Relaxed point defects in Hf5ZrN6 (C2/m)

Each is one defect in a periodic cell, named by the atoms that it adds and removes. Nearby atoms may have rearranged, and its site needn't be the most stable one. Unless it was free, the lattice is the bulk crystal's, which may come from another functional.

One Hf vacancy (Hf29N36Zr6), relaxed in r2SCAN:
71
Lattice="0 9.6217 0 8.3328 -4.8108 -0.0039 3.697 0 -10.4764" pbc="T T T"
Hf 6.472 -1.574 -10.473
Hf 6.472 4.797 -10.475
Hf 9.295 -3.215 -10.399
Hf 3.692 0.038 -10.407
Hf 3.679 3.186 -10.411
N 10.129 -1.564 -9.232
N 7.428 -0.01 -9.166
N 4.678 1.632 -9.232
N 10.173 1.628 -9.169
N 7.387 3.197 -9.178
N 10.168 4.746 -9.236
N 4.657 4.819 -9.173
N 7.38 6.443 -9.184
N 4.606 7.977 -9.176
Hf 8.403 -1.65 -7.854
Zr 5.493 0.036 -7.87
Hf 8.319 1.602 -7.884
Hf 5.475 3.161 -7.865
Zr 2.773 4.745 -7.857
Hf 2.773 8.111 -7.857
Zr 8.386 4.847 -7.848
Hf 5.56 6.413 -7.834
N 6.45 4.801 -6.553
N 9.2 -3.179 -6.486
N 6.491 -1.614 -6.54
N 3.71 -0.065 -6.482
N 9.222 0.008 -6.546
N 6.498 1.632 -6.534
N 3.749 3.247 -6.486
N 9.273 3.166 -6.542
N 3.705 6.438 -6.549
Hf 10.186 -4.773 -5.312
Hf 10.2 -1.625 -5.307
Hf 4.583 1.595 -5.32
Hf 7.407 -0.014 -5.243
Hf 7.406 3.237 -5.246
Hf 4.653 4.846 -5.188
Hf 1.858 6.403 -5.238
Hf 7.363 6.406 -5.188
Hf 4.635 7.98 -5.191
N 8.328 -1.631 -3.951
N 5.574 0.011 -3.973
N 2.76 1.629 -3.964
N 8.307 1.634 -3.979
N 5.532 3.157 -3.971
N 2.8 4.795 -3.962
N 2.753 8.009 -3.957
N 8.381 4.814 -3.948
N 5.54 6.452 -3.886
Hf 6.479 -1.6 -2.609
Zr 3.709 0.005 -2.617
Hf 0.924 1.602 -2.619
Hf 6.481 1.598 -2.628
Hf 3.703 3.211 -2.633
Zr 0.924 4.825 -2.619
Zr 6.473 4.816 -2.625
Hf 3.7 6.409 -2.614
Hf 0.924 8.008 -2.619
N 4.641 1.641 -1.356
N 7.422 -3.182 -1.279
N 4.649 -1.654 -1.271
N 1.8 0.003 -1.294
N 7.381 -0.016 -1.28
N 1.853 3.179 -1.291
N 7.428 3.199 -1.285
N 4.607 4.822 -1.27
N 1.874 6.444 -1.263
Hf 5.528 0.035 -0.054
Hf 2.818 1.595 -0.054
Hf 5.546 3.169 -0.052
Hf 8.323 1.592 -0.004

One N vacancy (Hf30N35Zr6), relaxed in r2SCAN:
71
Lattice="0 9.6217 0 8.3328 -4.8108 -0.0039 3.697 0 -10.4764" pbc="T T T"
Hf 9.275 -3.221 -10.471
Hf 6.461 -1.575 -10.47
Hf 3.696 3.215 -10.467
Hf 6.465 4.793 -10.467
N 10.135 -1.618 -9.192
N 7.451 -0.01 -9.187
N 10.163 1.631 -9.181
N 7.414 3.195 -9.192
N 4.659 4.839 -9.184
N 10.181 4.796 -9.189
N 7.384 6.444 -9.197
N 4.609 7.967 -9.189
Hf 8.333 -1.599 -7.861
Zr 5.541 0.012 -7.869
Hf 2.774 1.608 -7.857
Hf 8.302 1.602 -7.868
Hf 5.545 3.214 -7.854
Zr 2.787 4.791 -7.867
Zr 8.329 4.81 -7.862
Hf 5.544 6.41 -7.86
Hf 2.785 8.047 -7.871
N 9.26 -3.182 -6.524
N 6.498 -1.636 -6.533
N 3.657 -0.009 -6.517
N 9.229 0.006 -6.541
N 6.51 1.634 -6.519
N 3.702 3.196 -6.501
N 9.274 3.175 -6.539
N 6.456 4.82 -6.532
N 3.706 6.441 -6.531
Hf 4.633 -1.58 -5.253
Hf 4.631 1.591 -5.273
Hf 1.853 0.005 -5.243
Hf 7.393 0.006 -5.249
Hf 10.176 1.595 -5.246
Hf 1.852 3.216 -5.242
Hf 7.396 3.216 -5.243
Hf 4.631 4.8 -5.248
Hf 7.396 6.402 -5.207
N 8.321 -1.634 -3.956
N 2.757 1.635 -3.952
N 8.325 1.627 -3.95
N 8.373 4.814 -3.955
N 5.525 6.444 -3.954
N 2.759 7.988 -3.95
N 5.577 0 -3.943
N 5.527 3.176 -3.948
N 2.806 4.813 -3.946
Hf 6.49 -1.603 -2.615
Zr 3.698 0.005 -2.619
Zr 9.251 -0.013 -2.611
Hf 0.92 1.595 -2.589
Hf 6.484 1.599 -2.646
Hf 3.7 3.204 -2.615
Hf 9.247 3.22 -2.617
Zr 6.492 4.812 -2.615
Hf 3.706 6.411 -2.619
N 7.411 -3.175 -1.304
N 4.642 -1.636 -1.287
N 1.828 -0.01 -1.313
N 7.369 0.001 -1.296
N 4.656 1.627 -1.297
N 1.874 3.186 -1.305
N 7.419 3.166 -1.291
N 4.591 4.816 -1.288
N 1.877 6.442 -1.29
Hf 5.556 -0.006 -0.002
Hf 2.788 1.597 -0.01
Hf 5.556 3.217 -0.008
Hf 8.327 4.802 -0.012
Hf 0.008 6.396 -0.003
